Relaxed surfaces of MnPdPt (Pnma)

Miller indices refer to the conventional cell with roughly a = 5.5 Å, b = 4.0 Å, c = 8.1 Å. A slab's termination, or an adsorbate's site, needn't be the most stable one. Unless it was free, the lattice is the bulk crystal's, which may come from another functional.

A (013) slab (20 Mn, 20 Pd and 20 Pt atoms), relaxed in r2SCAN:
60
Lattice="5.4979 0 0 0 14.4164 0 0 0 23.4131" pbc="T T F"
Mn 0.803 2.028 7.169
Pt 2.006 4.439 7.227
Mn 4.719 4.503 7.245
Pd 0.612 6.839 7.154
Pd 3.348 6.896 7.232
Mn 1.945 9.237 7.169
Pt 0.743 11.647 7.227
Mn 3.528 11.712 7.245
Pd 2.136 14.048 7.154
Pd 4.899 14.104 7.231
Pt 3.57 2.103 7.291
Pt 4.677 9.311 7.291
Pt 1.978 1.16 9.429
Pd 0.552 3.538 9.392
Mn 1.982 5.979 9.374
Pt 0.771 8.369 9.429
Pd 2.197 10.747 9.392
Mn 0.767 13.187 9.374
Mn 4.713 1.221 9.508
Pt 4.753 6.027 9.484
Mn 3.533 8.43 9.508
Pt 3.493 13.235 9.484
Pd 3.311 3.644 9.554
Pd 4.936 10.852 9.554
Pd 0.575 0.304 11.642
Pd 2.174 7.512 11.642
Mn 1.966 2.714 11.667
Pt 0.756 5.134 11.661
Mn 3.532 5.204 11.746
Mn 0.783 9.922 11.667
Pt 1.993 12.342 11.661
Mn 4.715 12.413 11.746
Pd 3.324 0.406 11.771
Pt 4.742 2.784 11.753
Pd 4.923 7.614 11.771
Pt 3.505 9.992 11.752
Pt 0.744 1.891 13.929
Pd 2.187 4.274 13.859
Mn 0.785 6.697 13.905
Pt 2.005 9.099 13.929
Pd 0.562 11.482 13.859
Mn 1.964 13.905 13.905
Mn 3.516 1.94 14.039
Pd 4.946 4.38 14.021
Pt 3.52 6.758 13.984
Mn 4.731 9.148 14.039
Pd 3.301 11.588 14.021
Pt 4.727 13.966 13.984
Pt 1.928 5.815 16.122
Pt 0.821 13.023 16.122
Pd 2.15 1.022 16.182
Mn 0.779 3.415 16.168
Pt 3.492 3.479 16.186
Mn 4.694 5.89 16.244
Pd 0.599 8.23 16.182
Mn 1.97 10.623 16.168
Pt 4.755 10.687 16.186
Mn 3.552 13.098 16.244
Pd 4.885 1.079 16.259
Pd 3.361 8.287 16.259

A (210) slab (20 Mn, 20 Pd and 20 Pt atoms), relaxed in r2SCAN:
60
Lattice="8.2042 0 0 0 9.6271 0 0 0 23.4865" pbc="T T F"
Pd 1.945 3.62 7.139
Pd 2.157 8.434 7.139
Mn 3.343 1.212 7.154
Mn 0.759 6.026 7.154
Pt 0.647 1.124 7.28
Pd 6.044 1.056 7.279
Mn 7.416 3.424 7.328
Pt 4.706 3.491 7.324
Pt 3.455 5.937 7.28
Pd 6.262 5.87 7.279
Mn 4.891 8.238 7.328
Pt 7.601 8.305 7.324
Pd 2.142 2.049 9.401
Pt 0.628 4.436 9.43
Mn 3.341 4.426 9.426
Pd 1.961 6.862 9.401
Mn 0.762 9.239 9.426
Pt 3.474 9.25 9.43
Mn 4.871 1.945 9.525
Mn 7.435 6.759 9.525
Pt 7.563 1.947 9.586
Pd 6.075 4.35 9.577
Pt 4.743 6.761 9.586
Pd 6.231 9.164 9.577
Pd 1.97 0.474 11.654
Mn 0.752 2.886 11.667
Pt 3.463 2.852 11.694
Pd 2.132 5.287 11.654
Pt 0.64 7.665 11.694
Mn 3.35 7.699 11.667
Pt 4.742 0.392 11.792
Mn 7.453 0.358 11.82
Pd 6.234 2.77 11.832
Mn 4.854 5.171 11.82
Pt 7.565 5.206 11.792
Pd 6.072 7.584 11.832
Pt 0.641 1.296 13.901
Pd 1.973 3.707 13.909
Pt 3.461 6.11 13.901
Pd 2.129 8.521 13.909
Mn 3.333 1.299 13.961
Mn 0.769 6.112 13.961
Pd 6.063 1.195 14.086
Pt 4.731 3.621 14.057
Mn 7.443 3.632 14.06
Pd 6.244 6.008 14.086
Mn 4.864 8.445 14.06
Pt 7.576 8.434 14.057
Pt 7.558 2.12 16.206
Pd 2.16 2.188 16.207
Pt 0.603 4.566 16.162
Mn 3.314 4.633 16.159
Pt 4.749 6.934 16.206
Pd 1.943 7.001 16.207
Mn 0.788 9.446 16.159
Pt 3.499 9.38 16.162
Mn 4.862 2.031 16.333
Pd 6.047 4.437 16.347
Mn 7.445 6.845 16.333
Pd 6.259 9.251 16.347

A (012) slab (16 Mn, 16 Pd and 16 Pt atoms), relaxed in r2SCAN:
48
Lattice="5.4979 0 0 0 11.3914 0 0 0 25.284" pbc="T T F"
Mn 1.975 8.546 7.266
Pt 4.669 8.539 7.41
Pd 0.623 6.203 7.641
Pd 3.35 6.217 7.673
Pt 2.016 3.889 8.161
Mn 4.745 3.957 8.164
Mn 0.824 1.524 8.545
Pt 3.591 1.637 8.656
Pd 2.24 10.587 8.924
Pd 4.986 10.69 9.037
Pt 0.796 8.234 9.569
Mn 3.531 8.297 9.677
Mn 1.986 5.842 9.973
Pt 4.751 5.92 10.074
Pd 0.563 3.452 10.455
Pd 3.321 3.584 10.592
Pt 1.984 1.123 10.931
Mn 4.721 1.208 11.001
Mn 0.791 10.172 11.367
Pt 3.524 10.251 11.484
Pd 2.18 7.795 11.904
Pd 4.934 7.922 12.015
Pt 0.756 5.468 12.367
Mn 3.529 5.553 12.443
Mn 1.969 3.097 12.841
Pt 4.742 3.183 12.917
Pd 0.563 0.728 13.269
Pd 3.318 0.855 13.38
Pt 1.974 9.791 13.8
Mn 4.707 9.869 13.917
Mn 0.777 7.442 14.283
Pt 3.514 7.528 14.353
Pd 2.177 5.067 14.691
Pd 4.935 5.198 14.829
Pt 0.747 2.73 15.21
Mn 3.512 2.808 15.311
Mn 1.967 0.353 15.607
Pt 4.702 0.417 15.715
Pd 0.512 9.352 16.247
Pd 3.257 9.455 16.36
Pt 1.907 7.013 16.628
Mn 4.674 7.126 16.739
Mn 0.753 4.693 17.12
Pt 3.482 4.761 17.123
Pd 2.148 2.433 17.611
Pd 4.875 2.447 17.643
Pt 0.828 0.112 17.874
Mn 3.523 0.105 18.018
